Relaxed crystal structures

PdCu3Ga2 (P-3m1), relaxed in r2SCAN:
{"group": "P-3m1", "cell": {"a": 4.142, "c": 5.259}, "sites": [["Pd", "1a", 0, 0, 0], ["Cu", "1b", 0, 0, 0.5], ["Ga", "2d", "1/3", "2/3", 0.2167], ["Cu", "2d", "1/3", "2/3", 0.7008]]}

MnCu3As2 (P4mm), relaxed in r2SCAN:
{"group": "P4mm", "cell": {"a": 3.795, "c": 6.092}, "sites": [["Cu", "2c", 0.5, 0, 0], ["Mn", "1a", 0, 0, 0.3318], ["As", "1a", 0, 0, 0.7409], ["As", "1b", 0.5, 0.5, 0.2874], ["Cu", "1b", 0.5, 0.5, 0.6931]]}

MnCu3Sb2 (P4mm), relaxed in r2SCAN:
{"group": "P4mm", "cell": {"a": 4.069, "c": 6.2}, "sites": [["Cu", "2c", 0.5, 0, 0], ["Mn", "1a", 0, 0, 0.2843], ["Sb", "1a", 0, 0, 0.7269], ["Sb", "1b", 0.5, 0.5, 0.2998], ["Cu", "1b", 0.5, 0.5, 0.7403]]}

MnCu3As2 (Pmma), relaxed in r2SCAN:
{"group": "Pmma", "cell": {"a": 5.022, "b": 6.425, "c": 5.731}, "sites": [["Cu", "4g", 0, 0.2773, 0], ["Mn", "2e", 0.25, 0, 0.3228], ["As", "2e", 0.25, 0, 0.7805], ["Cu", "2f", 0.25, 0.5, 0.2944], ["As", "2f", 0.25, 0.5, 0.7099]]}

MnCu3As2 (Pmma), relaxed in r2SCAN:
{"group": "Pmma", "cell": {"a": 5.302, "b": 5.391, "c": 6.121}, "sites": [["Cu", "4g", 0, 0.2593, 0], ["Mn", "2e", 0.25, 0, 0.3322], ["As", "2e", 0.25, 0, 0.7397], ["Cu", "2f", 0.25, 0.5, 0.6968], ["As", "2f", 0.25, 0.5, 0.2885]]}

ScCu3As2 (P-3m1), relaxed in r2SCAN:
{"group": "P-3m1", "cell": {"a": 4.024, "c": 6.485}, "sites": [["Sc", "1a", 0, 0, 0], ["Cu", "1b", 0, 0, 0.5], ["As", "2d", "1/3", "2/3", 0.2374], ["Cu", "2d", "1/3", "2/3", 0.6466]]}

Cu3Zn2Al (P-3m1), relaxed in r2SCAN:
{"group": "P-3m1", "cell": {"a": 4.143, "c": 5.075}, "sites": [["Al", "1a", 0, 0, 0], ["Cu", "1b", 0, 0, 0.5], ["Zn", "2d", "1/3", "2/3", 0.3329], ["Cu", "2d", "1/3", "2/3", 0.8326]]}

Cu3AuZn2 (C2/m), relaxed in r2SCAN:
{"group": "C2/m", "cell": {"a": 13.021, "b": 5.395, "c": 4.526, "beta": 92.14}, "sites": [["Cu", "2a", 0, 0, 0], ["Cu", "2b", 0, 0.5, 0], ["Cu", "4h", 0, 0.2607, 0.5], ["Au", "4i", 0.1676, 0, 0.674], ["Cu", "4i", 0.3387, 0, 0.3209], ["Zn", "8j", 0.1587, 0.256, 0.1744]]}

PdCu3Zn2 (C2/m), relaxed in r2SCAN:
{"group": "C2/m", "cell": {"a": 12.836, "b": 5.311, "c": 4.471, "beta": 91.45}, "sites": [["Cu", "2a", 0, 0, 0], ["Cu", "2b", 0, 0.5, 0], ["Cu", "4h", 0, 0.2536, 0.5], ["Pd", "4i", 0.1706, 0, 0.6736], ["Cu", "4i", 0.3384, 0, 0.3212], ["Zn", "8j", 0.1615, 0.2509, 0.175]]}

MnCu3As2 (P4/nmm), relaxed in r2SCAN:
{"group": "P4/nmm", "origin": 2, "cell": {"a": 3.769, "c": 12.244}, "sites": [["Cu", "4f", 0.75, 0.25, 0.2596], ["Mn", "2c", 0.25, 0.25, 0.0855], ["As", "2c", 0.25, 0.25, 0.8806], ["As", "2c", 0.25, 0.25, 0.3946], ["Cu", "2c", 0.25, 0.25, 0.5935]]}

PdCu3Zn2 (C2), no spin, relaxed in r2SCAN:
{"group": "C2", "cell": {"a": 38.374, "b": 5.388, "c": 4.431, "beta": 93.76}, "sites": [["Cu", "2a", 0, 0.0088, 0], ["Cu", "2a", 0, 0.5, 0], ["Cu", "2b", 0, 0.2551, 0.5], ["Cu", "2b", 0, 0.7534, 0.5], ["Cu", "4c", 0.053, 0.0067, 0.6788], ["Cu", "4c", 0.0532, 0.502, 0.6792], ["Cu", "4c", 0.0531, 0.2548, 0.1834], ["Zn", "4c", 0.053, 0.754, 0.1804], ["Cu", "4c", 0.1068, 0.0029, 0.3608], ["Cu", "4c", 0.1071, 0.5056, 0.3596], ["Zn", "4c", 0.1064, 0.2537, 0.8639], ["Cu", "4c", 0.106, 0.7545, 0.8574], ["Pd", "4c", 0.164, 0.0038, 0.0372], ["Pd", "4c", 0.1645, 0.505, 0.0289], ["Zn", "4c", 0.163, 0.2551, 0.5309], ["Zn", "4c", 0.1617, 0.7541, 0.533], ["Pd", "4c", 0.2218, 0.003, 0.6564], ["Cu", "4c", 0.2205, 0.5046, 0.6645], ["Zn", "4c", 0.2216, 0.2563, 0.1633], ["Zn", "4c", 0.2218, 0.7514, 0.164]]}

Cu3ZnAl2 (P-3m1), relaxed in r2SCAN:
{"group": "P-3m1", "cell": {"a": 4.156, "c": 5.09}, "sites": [["Zn", "1a", 0, 0, 0], ["Cu", "1b", 0, 0, 0.5], ["Al", "2d", "1/3", "2/3", 0.3312], ["Cu", "2d", "1/3", "2/3", 0.8314]]}
